Relaxed structures: P42/mnm RuO2(100) on Pnma SrTa2O6(100)

3 cells of RuO2(100) on 1 of SrTa2O6(100), with [01-1] along [001]; the film is strained by +3.2% and −0.6% in the plane and −2.1% along its normal. The learned potential PET-MAD placed the film on the substrate, for up to three pairs of terminations. DFT then relaxed up to 6 Å on each side of the interface, with the rest of the substrate held and the rest of the film rigid, and the same atoms of each slab alone.

The interface (84 O, 18 Ru, 8 Sr and 16 Ta atoms), relaxed in r2SCAN+rVV10:
126
Lattice="5.6083 0 0 0 7.6219 0 0 0 50.4" pbc="T T F"
O 3.246 0.171 7.669
O 3.256 3.652 7.673
Sr 4.843 1.908 8.062
O 1.987 5.719 9.116
Ta 2.438 3.85 9.262
Ta 2.435 7.589 9.261
O 0.524 0.361 9.642
O 2.75 1.909 9.626
O 0.526 3.454 9.641
O 3.594 4.256 10.735
O 3.592 7.184 10.734
Ta 5.375 0.009 11.399
Ta 5.375 3.795 11.399
O 0.252 5.718 11.392
O 4.867 1.907 11.57
Sr 2.585 5.718 12.599
O 1.221 0.266 12.698
O 1.223 3.549 12.697
O 4.384 4.075 13.234
O 4.384 7.357 13.234
Sr 3.018 1.905 13.404
O 0.789 5.716 14.398
Ta 0.212 3.841 14.537
Ta 0.212 7.592 14.537
O 5.426 1.905 14.586
O 2.023 0.383 15.31
O 2.023 3.428 15.31
O 4.827 4.194 16.13
O 4.827 7.239 16.13
Ta 3.016 0.03 16.903
Ta 3.016 3.781 16.903
O 2.621 5.716 16.855
O 3.594 1.905 17.042
Sr 0.214 5.716 18.036
O 1.58 0.264 18.206
O 1.58 3.547 18.206
O 4.028 4.075 18.737
O 4.028 7.357 18.737
Sr 5.394 1.905 18.906
O 2.015 5.716 19.901
Ta 2.592 3.841 20.039
Ta 2.592 7.592 20.039
O 2.987 1.905 20.088
O 0.781 0.383 20.812
O 0.781 3.428 20.812
O 3.586 4.194 21.632
O 3.586 7.239 21.632
Ta 5.396 0.03 22.405
Ta 5.396 3.781 22.405
O 0.183 5.716 22.357
O 4.819 1.905 22.544
Sr 2.59 5.716 23.538
O 1.224 0.264 23.708
O 1.224 3.547 23.708
O 4.359 4.085 24.214
O 4.379 7.338 24.211
Sr 3.013 1.868 24.419
O 5.412 1.905 25.43
Ta 0.18 3.787 25.502
O 0.704 5.698 25.572
Ta 0.186 7.621 25.556
O 1.962 0.426 26.348
O 1.866 3.405 26.588
O 4.683 3.93 27.033
O 4.699 7.498 27.074
O 2.891 5.752 27.687
Ta 2.888 0.015 28.021
Ta 3.018 3.711 28.065
Sr 0.22 5.607 28.361
O 3.397 1.898 28.541
O 1.088 0.055 28.831
O 1.945 4.314 29.514
O 4.462 4.298 29.745
O 0.869 2.065 30.016
O 3.171 7.138 29.965
Ru 1.355 0.336 30.754
Ru 5.005 2.747 30.864
Ru 3.103 5.277 30.85
O 5.293 0.942 31.618
O 1.442 6.118 31.572
O 3.325 3.484 31.679
O 0.523 3.549 32.148
O 4.272 6.066 32.122
O 2.429 0.993 32.167
Ru 4.071 0.216 32.977
Ru 2.162 2.766 33.004
Ru 0.294 5.319 32.971
O 3.808 1.993 33.86
O 1.935 4.543 33.854
O 0.082 7.064 33.865
O 0.998 1.975 34.314
O 4.747 4.53 34.302
O 2.881 7.066 34.298
Ru 1.26 0.227 35.183
Ru 4.992 2.767 35.182
Ru 3.127 5.314 35.177
O 5.251 1.02 36.069
O 3.382 3.56 36.069
O 1.512 6.101 36.069
O 2.449 1.025 36.461
O 0.58 3.565 36.461
O 4.318 6.106 36.461
Ru 4.054 0.218 37.362
Ru 2.185 2.758 37.362
Ru 0.315 5.299 37.362
O 3.801 1.971 38.237
O 1.931 4.512 38.237
O 0.062 7.053 38.237
O 0.996 1.975 38.682
O 4.735 4.516 38.682
O 2.865 7.057 38.682
Ru 1.241 0.215 39.56
Ru 4.98 2.755 39.56
Ru 3.11 5.296 39.56
O 5.229 0.997 40.44
O 3.359 3.538 40.44
O 1.49 6.078 40.44
O 2.392 0.974 40.914
O 0.522 3.515 40.914
O 4.261 6.055 40.914
Ru 4.117 0.257 41.765
Ru 2.248 2.798 41.765
Ru 0.378 5.338 41.765
O 3.625 1.852 42.685
O 1.755 4.393 42.685
O 5.494 6.933 42.685

The slab of Pnma SrTa2O6(100) alone (48 O, 8 Sr and 16 Ta atoms), relaxed in r2SCAN+rVV10:
72
Lattice="5.6083 0 0 0 7.6219 0 0 0 35.84" pbc="T T F"
O 3.246 0.171 7.118
O 3.256 3.652 7.121
Sr 4.843 1.908 7.511
O 1.987 5.719 8.565
Ta 2.438 3.85 8.71
Ta 2.435 7.589 8.709
O 0.524 0.361 9.09
O 2.75 1.909 9.075
O 0.526 3.454 9.089
O 3.594 4.256 10.183
O 3.592 7.184 10.183
Ta 5.375 0.009 10.847
Ta 5.375 3.795 10.848
O 0.252 5.718 10.841
O 4.867 1.907 11.018
Sr 2.585 5.718 12.048
O 1.221 0.266 12.146
O 1.223 3.549 12.145
O 4.384 4.075 12.683
O 4.384 7.357 12.683
Sr 3.018 1.905 12.853
O 0.789 5.716 13.847
O 5.426 1.905 14.034
Ta 0.212 3.841 13.986
Ta 0.212 7.592 13.986
O 2.023 0.383 14.758
O 2.023 3.428 14.758
O 4.827 4.194 15.579
O 4.827 7.239 15.579
O 2.621 5.716 16.303
Ta 3.016 0.03 16.352
Ta 3.016 3.781 16.352
O 3.594 1.905 16.491
Sr 0.214 5.716 17.485
O 1.58 0.264 17.654
O 1.58 3.547 17.654
O 4.028 4.075 18.185
O 4.028 7.357 18.185
Sr 5.394 1.905 18.355
O 2.015 5.716 19.349
O 2.987 1.905 19.536
Ta 2.592 3.841 19.488
Ta 2.592 7.592 19.488
O 0.781 0.383 20.261
O 0.781 3.428 20.261
O 3.586 4.194 21.081
O 3.586 7.239 21.081
O 0.183 5.716 21.805
Ta 5.396 0.03 21.854
Ta 5.396 3.781 21.854
O 4.819 1.905 21.993
Sr 2.59 5.716 22.987
O 1.224 0.264 23.157
O 1.224 3.547 23.157
O 4.391 4.079 23.698
O 4.391 7.354 23.698
Sr 3.026 1.906 23.776
O 0.748 5.716 24.835
O 5.354 1.905 25.012
Ta 0.239 3.827 24.991
Ta 0.238 7.612 24.991
O 2.025 0.454 25.658
O 2.024 3.355 25.659
O 5.081 4.176 26.744
O 5.082 7.256 26.743
O 2.845 5.716 26.77
Ta 3.17 0.043 27.131
Ta 3.168 3.768 27.131
O 3.64 1.905 27.309
Sr 0.764 5.717 28.353
O 2.345 3.968 28.716
O 2.349 7.463 28.717

The strained slab of P42/mnm RuO2(100) alone (36 O and 18 Ru atoms), relaxed in r2SCAN+rVV10:
54
Lattice="5.6083 0 0 0 7.6219 0 0 0 25.92" pbc="T T F"
O 0.828 1.875 6.549
O 4.567 4.415 6.549
O 2.697 6.956 6.549
Ru 1.318 0.285 7.478
Ru 5.057 2.826 7.478
Ru 3.188 5.367 7.478
O 5.191 1.003 8.319
O 3.321 3.543 8.319
O 1.452 6.084 8.319
O 2.432 1.017 8.809
O 0.562 3.558 8.809
O 4.301 6.099 8.809
Ru 4.055 0.238 9.675
Ru 2.185 2.778 9.675
Ru 0.316 5.319 9.675
O 3.818 2.001 10.551
O 1.948 4.542 10.551
O 0.079 7.083 10.551
O 1.015 2.001 10.996
O 4.754 4.541 10.995
O 2.885 7.082 10.996
Ru 1.268 0.245 11.875
Ru 5.007 2.786 11.875
Ru 3.137 5.327 11.875
O 5.26 1.034 12.761
O 3.39 3.575 12.761
O 1.521 6.116 12.761
O 2.457 1.039 13.154
O 0.588 3.58 13.154
O 4.327 6.121 13.154
Ru 4.063 0.232 14.054
Ru 2.193 2.773 14.054
Ru 0.324 5.314 14.054
O 3.809 1.986 14.93
O 1.94 4.527 14.93
O 0.07 7.067 14.93
O 1.004 1.99 15.374
O 4.743 4.531 15.374
O 2.874 7.071 15.374
Ru 1.249 0.229 16.252
Ru 4.988 2.77 16.252
Ru 3.119 5.311 16.252
O 5.237 1.012 17.133
O 3.368 3.552 17.133
O 1.498 6.093 17.133
O 2.4 0.989 17.607
O 0.531 3.53 17.607
O 4.27 6.07 17.607
Ru 4.125 0.272 18.457
Ru 2.256 2.813 18.457
Ru 0.387 5.353 18.457
O 3.633 1.867 19.378
O 1.764 4.407 19.378
O 5.503 6.948 19.378
